Relaxed structures from a DFT study of Cp adsorbed on Rh(111) precovered with 7.9 CO per nm²

They can include metastable forms and reference structures, such as a clean host or a free molecule. Learned potentials proposed many of the starting structures, and made any amorphous part.

A slab (C13H5O8Rh64), relaxed in rev-vdW-DF2 with the first 32 atoms held:
90
Lattice="10.7803 0 0 -5.3901 9.336 0 0 0 22.5" pbc="T T F"
Rh 0 1.556 6
Rh 2.695 1.556 6
Rh 5.39 1.556 6
Rh 8.085 1.556 6
Rh -1.347 3.89 6
Rh 1.347 3.89 6
Rh 4.043 3.89 6
Rh 6.738 3.89 6
Rh -2.695 6.224 6
Rh 0 6.224 6
Rh 2.695 6.224 6
Rh 5.39 6.224 6
Rh -4.043 8.558 6
Rh -1.348 8.558 6
Rh 1.348 8.558 6
Rh 4.043 8.558 6
Rh 1.347 0.778 8.2
Rh 4.043 0.778 8.2
Rh 6.738 0.778 8.2
Rh 9.433 0.778 8.2
Rh 0 3.112 8.2
Rh 2.695 3.112 8.2
Rh 5.39 3.112 8.2
Rh 8.085 3.112 8.2
Rh -1.347 5.446 8.2
Rh 1.347 5.446 8.2
Rh 4.043 5.446 8.2
Rh 6.738 5.446 8.2
Rh -2.695 7.78 8.2
Rh 0 7.78 8.2
Rh 2.695 7.78 8.2
Rh 5.39 7.78 8.2
Rh 2.694 0.009 10.378
Rh 5.394 0.016 10.392
Rh 8.087 -0.001 10.385
Rh 10.765 0.003 10.356
Rh 1.346 2.329 10.357
Rh 4.047 2.334 10.372
Rh 6.727 2.325 10.393
Rh 9.426 2.328 10.364
Rh 0.006 4.663 10.363
Rh 2.7 4.672 10.363
Rh 5.377 4.661 10.392
Rh 8.078 4.671 10.373
Rh -1.352 7.005 10.37
Rh 1.35 7.01 10.364
Rh 4.034 7.012 10.359
Rh 6.729 7.005 10.366
Rh 0.014 1.544 12.555
Rh 2.685 1.584 12.575
Rh 1.333 3.896 12.565
Rh 6.729 3.927 12.586
Rh 0.009 6.221 12.649
Rh 2.714 6.215 12.555
Rh 5.358 6.204 12.643
Rh -1.381 8.544 12.58
Rh -4.049 8.597 12.643
Rh 5.328 1.594 12.707
Rh 8.056 1.58 12.662
Rh -1.341 3.883 12.65
Rh 3.994 3.874 12.658
Rh -2.756 6.268 12.677
Rh 1.31 8.568 12.659
Rh 4.037 8.557 12.749
C 0.006 4.664 14.027
C 0.094 0.118 14.052
C 7.796 0.158 14.121
C 6.768 5.41 14.061
C 3.995 6.842 14.053
C 0.407 7.492 14.147
C -2.687 7.877 14.061
C 8.575 2.877 14.153
C 4.443 1.251 14.747
C 3.031 1.67 14.673
C 3.029 3.125 14.723
C 5.264 2.42 14.785
C 4.378 3.597 14.765
H 2.176 3.712 15.059
O 0.106 0.25 15.229
H 4.747 0.289 15.155
H 2.245 1.091 15.16
H 6.261 2.447 15.219
H 4.655 4.543 15.22
O 0.133 4.592 15.203
O 6.765 5.347 15.242
O 3.892 6.764 15.23
O -2.628 7.929 15.24
O 7.816 0.144 15.297
O 8.519 2.917 15.323
O 0.333 7.528 15.316

A slab (C13H5O8Rh64), relaxed in rev-vdW-DF2 with the first 32 atoms held:
90
Lattice="10.7803 0 0 -5.3901 9.336 0 0 0 22.5" pbc="T T F"
Rh 0 1.556 6
Rh 2.695 1.556 6
Rh 5.39 1.556 6
Rh 8.085 1.556 6
Rh -1.347 3.89 6
Rh 1.347 3.89 6
Rh 4.043 3.89 6
Rh 6.738 3.89 6
Rh -2.695 6.224 6
Rh 0 6.224 6
Rh 2.695 6.224 6
Rh 5.39 6.224 6
Rh -4.043 8.558 6
Rh -1.348 8.558 6
Rh 1.348 8.558 6
Rh 4.043 8.558 6
Rh 1.347 0.778 8.2
Rh 4.043 0.778 8.2
Rh 6.738 0.778 8.2
Rh 9.433 0.778 8.2
Rh 0 3.112 8.2
Rh 2.695 3.112 8.2
Rh 5.39 3.112 8.2
Rh 8.085 3.112 8.2
Rh -1.347 5.446 8.2
Rh 1.347 5.446 8.2
Rh 4.043 5.446 8.2
Rh 6.738 5.446 8.2
Rh -2.695 7.78 8.2
Rh 0 7.78 8.2
Rh 2.695 7.78 8.2
Rh 5.39 7.78 8.2
Rh 0.001 0.016 10.395
Rh 2.698 0 10.392
Rh 8.09 0.004 10.373
Rh -1.339 2.336 10.374
Rh 1.346 2.323 10.401
Rh 4.033 2.333 10.377
Rh 6.743 2.331 10.371
Rh -2.686 4.671 10.367
Rh -0.007 4.663 10.366
Rh 2.68 4.667 10.359
Rh 5.387 4.671 10.37
Rh -4.047 7.018 10.372
Rh -1.349 7.008 10.358
Rh 1.344 7.003 10.359
Rh 4.048 7.01 10.38
Rh -0.01 9.334 10.36
Rh -0.034 6.208 12.549
Rh 2.671 1.547 12.645
Rh 5.401 1.56 12.633
Rh 8.1 1.592 12.574
Rh 1.341 3.915 12.56
Rh 6.714 3.897 12.564
Rh -2.716 6.218 12.554
Rh 1.368 8.567 12.642
Rh 4.02 8.556 12.568
Rh -0.035 1.585 12.731
Rh -1.36 3.888 12.66
Rh 4.038 3.898 12.656
Rh 2.675 6.239 12.651
Rh 5.41 6.236 12.668
Rh -4.061 8.569 12.664
Rh -1.329 8.557 12.686
C 5.436 3.127 14.035
C 2.617 4.696 14.028
C -1.366 6.87 13.967
C 5.542 0.057 14.074
C 2.638 7.755 14.064
C 2.964 1.609 14.465
C 5.433 6.097 14.507
C -4.046 8.61 14.501
C 8.381 1.962 14.649
C 8.631 3.417 14.694
C 9.694 1.322 14.754
C -0.074 2.332 14.802
C -0.738 3.643 14.757
H 9.809 0.314 15.144
H 7.893 4.135 15.05
H 7.514 1.53 15.156
O 5.544 3.157 15.215
H -0.276 4.547 15.151
O 2.501 4.625 15.207
O -1.397 6.768 15.153
O 2.768 7.833 15.238
O 5.536 0.056 15.256
H 0.884 2.208 15.295
O 3.124 1.656 15.605
O 5.434 6.007 15.654
O -4.045 8.647 15.655

A slab (C13H5O8Rh64), relaxed in rev-vdW-DF2 with the first 32 atoms held:
90
Lattice="10.7803 0 0 -5.3901 9.336 0 0 0 22.5" pbc="T T F"
Rh 0 1.556 6
Rh 2.695 1.556 6
Rh 5.39 1.556 6
Rh 8.085 1.556 6
Rh -1.347 3.89 6
Rh 1.347 3.89 6
Rh 4.043 3.89 6
Rh 6.738 3.89 6
Rh -2.695 6.224 6
Rh 0 6.224 6
Rh 2.695 6.224 6
Rh 5.39 6.224 6
Rh -4.043 8.558 6
Rh -1.348 8.558 6
Rh 1.348 8.558 6
Rh 4.043 8.558 6
Rh 1.347 0.778 8.2
Rh 4.043 0.778 8.2
Rh 6.738 0.778 8.2
Rh 9.433 0.778 8.2
Rh 0 3.112 8.2
Rh 2.695 3.112 8.2
Rh 5.39 3.112 8.2
Rh 8.085 3.112 8.2
Rh -1.347 5.446 8.2
Rh 1.347 5.446 8.2
Rh 4.043 5.446 8.2
Rh 6.738 5.446 8.2
Rh -2.695 7.78 8.2
Rh 0 7.78 8.2
Rh 2.695 7.78 8.2
Rh 5.39 7.78 8.2
Rh 2.694 0.007 10.377
Rh 5.395 0.015 10.392
Rh 10.765 0.003 10.356
Rh 1.347 2.329 10.357
Rh 4.048 2.334 10.372
Rh 6.727 2.324 10.394
Rh 9.425 2.328 10.363
Rh 0.006 4.664 10.362
Rh 2.701 4.672 10.364
Rh 5.378 4.661 10.392
Rh 8.078 4.671 10.374
Rh -1.351 7.005 10.369
Rh 1.351 7.009 10.364
Rh 4.034 7.013 10.358
Rh 6.73 7.004 10.366
Rh 2.697 9.335 10.385
Rh 0.014 1.543 12.553
Rh 2.685 1.583 12.574
Rh 1.334 3.895 12.565
Rh 6.73 3.927 12.587
Rh 2.715 6.213 12.555
Rh 5.359 6.202 12.642
Rh -1.38 8.543 12.58
Rh -4.048 8.596 12.643
Rh 5.329 1.592 12.707
Rh 8.057 1.579 12.663
Rh -1.34 3.882 12.65
Rh 3.994 3.872 12.665
Rh 0.01 6.221 12.65
Rh -2.755 6.269 12.676
Rh 1.311 8.567 12.661
Rh 4.038 8.555 12.748
C 0.008 4.66 14.027
C 0.096 0.116 14.051
C 7.798 0.158 14.122
C 6.769 5.414 14.06
C 3.999 6.839 14.052
C 0.412 7.49 14.149
C -2.687 7.88 14.061
C 8.569 2.882 14.152
C 4.437 1.246 14.745
C 3.028 1.679 14.67
C 3.041 3.134 14.727
C 5.268 2.407 14.786
C 4.394 3.592 14.772
H 2.195 3.729 15.067
O 0.105 0.252 15.227
H 4.731 0.281 15.152
H 2.238 1.106 15.159
H 6.266 2.424 15.22
H 4.682 4.536 15.226
O 0.134 4.588 15.203
O 6.769 5.355 15.241
O 3.894 6.76 15.229
O -2.627 7.931 15.24
O 7.82 0.144 15.298
O 8.513 2.922 15.322
O 0.338 7.526 15.319

A slab (C13H5O8Rh64), relaxed in rev-vdW-DF2 with the first 32 atoms held:
90
Lattice="10.7803 0 0 -5.3901 9.336 0 0 0 22.5" pbc="T T F"
Rh 0 1.556 6
Rh 2.695 1.556 6
Rh 5.39 1.556 6
Rh 8.085 1.556 6
Rh -1.347 3.89 6
Rh 1.347 3.89 6
Rh 4.043 3.89 6
Rh 6.738 3.89 6
Rh -2.695 6.224 6
Rh 0 6.224 6
Rh 2.695 6.224 6
Rh 5.39 6.224 6
Rh -4.043 8.558 6
Rh -1.348 8.558 6
Rh 1.348 8.558 6
Rh 4.043 8.558 6
Rh 1.347 0.778 8.2
Rh 4.043 0.778 8.2
Rh 6.738 0.778 8.2
Rh 9.433 0.778 8.2
Rh 0 3.112 8.2
Rh 2.695 3.112 8.2
Rh 5.39 3.112 8.2
Rh 8.085 3.112 8.2
Rh -1.347 5.446 8.2
Rh 1.347 5.446 8.2
Rh 4.043 5.446 8.2
Rh 6.738 5.446 8.2
Rh -2.695 7.78 8.2
Rh 0 7.78 8.2
Rh 2.695 7.78 8.2
Rh 5.39 7.78 8.2
Rh 5.396 0.001 10.383
Rh 10.775 0.002 10.378
Rh -1.349 2.336 10.385
Rh 1.33 2.331 10.376
Rh 4.034 2.333 10.364
Rh 6.739 2.332 10.358
Rh -2.687 4.666 10.373
Rh -0.004 4.672 10.366
Rh 2.685 4.67 10.366
Rh 5.388 4.671 10.365
Rh -4.042 7.015 10.388
Rh -1.354 7.012 10.35
Rh 1.339 7.012 10.379
Rh 4.039 7.012 10.383
Rh -2.7 9.328 10.366
Rh 2.695 9.332 10.378
Rh 2.691 1.562 12.557
Rh 8.077 1.555 12.558
Rh 1.309 3.909 12.563
Rh 6.757 3.898 12.637
Rh -2.715 6.229 12.636
Rh -0.006 6.231 12.643
Rh 5.367 6.201 12.61
Rh -1.362 8.551 12.552
Rh 4.054 8.564 12.602
Rh -0.001 1.55 12.682
Rh 5.369 1.573 12.678
Rh -1.321 3.864 12.679
Rh 4.009 3.896 12.656
Rh 2.685 6.216 12.69
Rh -4.06 8.586 12.66
Rh 1.353 8.578 12.66
C 6.802 2.335 14.009
C 3.898 2.362 14.029
C -1.404 7.085 14.017
C 7.024 5.261 14.101
C 1.273 5.449 14.056
C 4.093 5.438 14.077
C -1.234 3.869 14.517
C 1.334 8.591 14.504
C 1.457 0.092 14.737
C 10.022 0.854 14.745
C 5.993 8.281 14.718
C 4.591 8.73 14.675
C 0.608 1.294 14.76
H 2.477 0.083 15.12
H 9.179 1.433 15.114
H 6.28 7.321 15.138
H 0.955 2.237 15.184
O 3.806 2.278 15.209
O 6.897 2.263 15.191
O 1.275 5.34 15.234
O -1.408 7.2 15.198
H 3.829 8.164 15.217
O 6.969 5.297 15.277
O 4.129 5.51 15.256
O -1.185 3.857 15.667
O 1.341 8.592 15.655
